Relaxed structures from a DFT study of Mn on Mo's site beside a vacancy of Se in free-standing monolayer 2H-MoSe2

They can include metastable forms and reference structures, such as a clean host or a free molecule. Learned potentials proposed many of the starting structures, and made any amorphous part.

A slab (MnMo80Se161, charge -2, net moment 3 μB), relaxed in r2SCAN+rVV10:
242
Lattice="29.733 0 0 -14.8665 25.7495 0 0 0 19" pbc="T T F"
Se 0 1.862 7.779
Se 3.301 1.921 7.773
Se 26.433 1.921 7.774
Se -1.665 4.809 7.76
Se 1.665 4.81 7.76
Se 0 7.674 7.832
Se -11.54 21.906 7.836
Se 11.539 21.906 7.836
Se 14.866 21.896 7.843
Se -13.224 24.751 7.783
Se -9.902 24.78 7.824
Se 9.902 24.78 7.825
Se 13.223 24.75 7.783
Se 6.603 1.909 7.858
Se 9.908 1.907 7.898
Se 13.214 1.907 7.915
Se 16.519 1.907 7.915
Se 19.825 1.907 7.898
Se 23.13 1.909 7.858
Se 4.954 4.78 7.851
Se 8.255 4.769 7.893
Se 11.561 4.767 7.916
Se 14.867 4.767 7.923
Se 18.173 4.767 7.916
Se 21.478 4.769 7.893
Se 24.779 4.779 7.851
Se 6.606 7.637 7.892
Se 9.909 7.629 7.915
Se 13.214 7.627 7.927
Se 16.519 7.627 7.927
Se 19.824 7.629 7.916
Se 23.127 7.636 7.892
Se -3.307 7.652 7.857
Se 3.307 7.652 7.857
Se -4.956 10.502 7.898
Se -1.654 10.518 7.877
Se 1.654 10.518 7.877
Se 4.956 10.502 7.897
Se 8.257 10.492 7.915
Se 11.561 10.488 7.926
Se 14.867 10.487 7.93
Se 18.172 10.488 7.926
Se 21.476 10.492 7.915
Se 9.908 13.348 7.921
Se 13.213 13.346 7.926
Se 16.52 13.347 7.926
Se 19.825 13.348 7.921
Se -6.605 13.354 7.914
Se -3.304 13.365 7.904
Se 0 13.37 7.899
Se 3.304 13.365 7.904
Se 6.605 13.354 7.914
Se -8.252 16.208 7.913
Se -4.951 16.215 7.912
Se -1.651 16.221 7.91
Se 1.651 16.221 7.91
Se 4.951 16.215 7.912
Se 8.252 16.207 7.913
Se 11.557 16.204 7.913
Se 14.866 16.205 7.913
Se 18.176 16.204 7.913
Se -9.898 19.06 7.894
Se -6.598 19.068 7.903
Se -3.299 19.075 7.91
Se 0 19.078 7.913
Se 3.299 19.075 7.91
Se 6.598 19.068 7.903
Se 9.898 19.06 7.894
Se 13.206 19.057 7.89
Se 16.527 19.057 7.89
Se -8.246 21.923 7.879
Se -4.947 21.931 7.899
Se -1.649 21.935 7.911
Se 1.649 21.935 7.911
Se 4.947 21.931 7.899
Se 8.245 21.923 7.879
Se -6.601 24.791 7.878
Se -3.301 24.795 7.905
Se 0 24.796 7.913
Se 3.301 24.795 7.905
Se 6.601 24.791 7.879
Mn 14.865 25.696 9.327
Mo 3.307 0.025 9.434
Mo 26.426 0.024 9.434
Mo -1.59 2.91 9.351
Mo 1.59 2.91 9.351
Mo 0 5.73 9.441
Mo 4.922 2.864 9.482
Mo 8.239 2.855 9.54
Mo 21.494 2.855 9.54
Mo 24.812 2.863 9.483
Mo -3.279 5.726 9.488
Mo 3.279 5.726 9.488
Mo 6.589 5.721 9.535
Mo 23.144 5.721 9.535
Mo -4.943 8.585 9.541
Mo -1.649 8.596 9.512
Mo 1.649 8.596 9.511
Mo 4.943 8.585 9.541
Mo 0 11.455 9.542
Mo -11.547 20.031 9.536
Mo -8.253 20.025 9.549
Mo 8.253 20.025 9.549
Mo 11.547 20.031 9.536
Mo 14.866 20.019 9.53
Mo 13.198 22.832 9.477
Mo 16.535 22.833 9.476
Mo -9.916 22.887 9.508
Mo -6.607 22.889 9.541
Mo 6.606 22.888 9.541
Mo 9.916 22.886 9.508
Mo -8.276 25.744 9.509
Mo 8.276 25.744 9.509
Mo 9.903 -0.002 9.55
Mo 13.212 -0.002 9.568
Mo 16.521 -0.002 9.568
Mo 19.83 -0.003 9.551
Mo 11.554 2.857 9.566
Mo 14.867 2.857 9.575
Mo 18.179 2.857 9.566
Mo 9.899 5.717 9.564
Mo 13.211 5.717 9.579
Mo 16.522 5.717 9.579
Mo 19.834 5.717 9.565
Mo 8.249 8.58 9.564
Mo 11.557 8.579 9.58
Mo 14.867 8.578 9.585
Mo 18.176 8.578 9.58
Mo 21.484 8.58 9.565
Mo -6.6 11.445 9.567
Mo 6.6 11.445 9.566
Mo 9.905 11.442 9.578
Mo 13.212 11.441 9.584
Mo 16.521 11.441 9.584
Mo 19.828 11.442 9.578
Mo -3.299 11.452 9.551
Mo 3.299 11.452 9.551
Mo -8.253 14.304 9.574
Mo -4.951 14.309 9.568
Mo -1.65 14.313 9.563
Mo 1.65 14.313 9.563
Mo 4.951 14.309 9.568
Mo 8.253 14.304 9.574
Mo 11.558 14.303 9.577
Mo 14.867 14.303 9.578
Mo 18.175 14.303 9.577
Mo -9.903 17.164 9.565
Mo -6.601 17.167 9.568
Mo -3.301 17.17 9.569
Mo 0 17.171 9.569
Mo 3.301 17.17 9.569
Mo 6.601 17.167 9.568
Mo 9.903 17.164 9.565
Mo 13.21 17.163 9.561
Mo 16.523 17.163 9.561
Mo -4.952 20.029 9.562
Mo -1.651 20.03 9.569
Mo 1.651 20.03 9.569
Mo 4.952 20.028 9.562
Mo -3.304 22.888 9.562
Mo 0 22.889 9.569
Mo 3.304 22.888 9.562
Se -13.313 24.883 11.017
Se 13.312 24.882 11.019
Se 3.16 1.924 11.077
Se 26.574 1.924 11.077
Se -1.582 4.707 11.107
Se 1.582 4.707 11.107
Se 0 7.602 11.14
Se -9.968 24.817 11.14
Se 9.968 24.817 11.14
Se 6.546 1.902 11.166
Se 9.881 1.903 11.207
Se 13.205 1.904 11.225
Se 16.527 1.904 11.226
Se 19.852 1.903 11.208
Se 23.187 1.902 11.166
Se 4.906 4.751 11.157
Se 8.225 4.756 11.201
Se 11.546 4.761 11.226
Se 14.866 4.762 11.233
Se 18.187 4.76 11.226
Se 21.508 4.756 11.202
Se 24.828 4.75 11.157
Se -3.274 7.605 11.172
Se 3.274 7.606 11.172
Se 6.58 7.616 11.203
Se 9.893 7.62 11.225
Se 13.209 7.623 11.237
Se 16.525 7.623 11.237
Se 19.84 7.62 11.226
Se 23.153 7.616 11.203
Se -4.939 10.48 11.21
Se -1.644 10.48 11.193
Se 1.644 10.48 11.193
Se 4.939 10.481 11.21
Se 8.245 10.483 11.226
Se 11.555 10.486 11.237
Se 14.867 10.488 11.24
Se 18.178 10.486 11.237
Se 21.488 10.483 11.226
Se -6.598 13.349 11.227
Se -3.297 13.349 11.219
Se 0 13.349 11.214
Se 3.297 13.349 11.218
Se 6.598 13.349 11.227
Se 9.904 13.352 11.233
Se 13.212 13.354 11.236
Se 16.521 13.354 11.236
Se 19.829 13.352 11.233
Se -8.254 16.217 11.226
Se -4.952 16.215 11.226
Se -1.65 16.215 11.225
Se 1.65 16.215 11.225
Se 4.952 16.215 11.226
Se 8.254 16.217 11.226
Se 11.56 16.221 11.224
Se 14.866 16.224 11.222
Se 18.173 16.221 11.224
Se -9.911 19.086 11.208
Se -6.609 19.082 11.217
Se -3.305 19.079 11.224
Se 0 19.078 11.227
Se 3.305 19.079 11.224
Se 6.609 19.082 11.217
Se 9.91 19.086 11.208
Se 13.211 19.091 11.196
Se 16.522 19.091 11.196
Se -4.967 21.942 11.212
Se -1.655 21.939 11.224
Se 1.655 21.939 11.224
Se 4.966 21.942 11.212
Se 8.276 21.95 11.187
Se -11.57 21.959 11.178
Se -8.276 21.95 11.187
Se 11.57 21.959 11.178
Se 14.867 21.956 11.151
Se -6.64 24.802 11.189
Se -3.318 24.797 11.216
Se 0 24.797 11.225
Se 3.318 24.797 11.217
Se 6.64 24.802 11.189
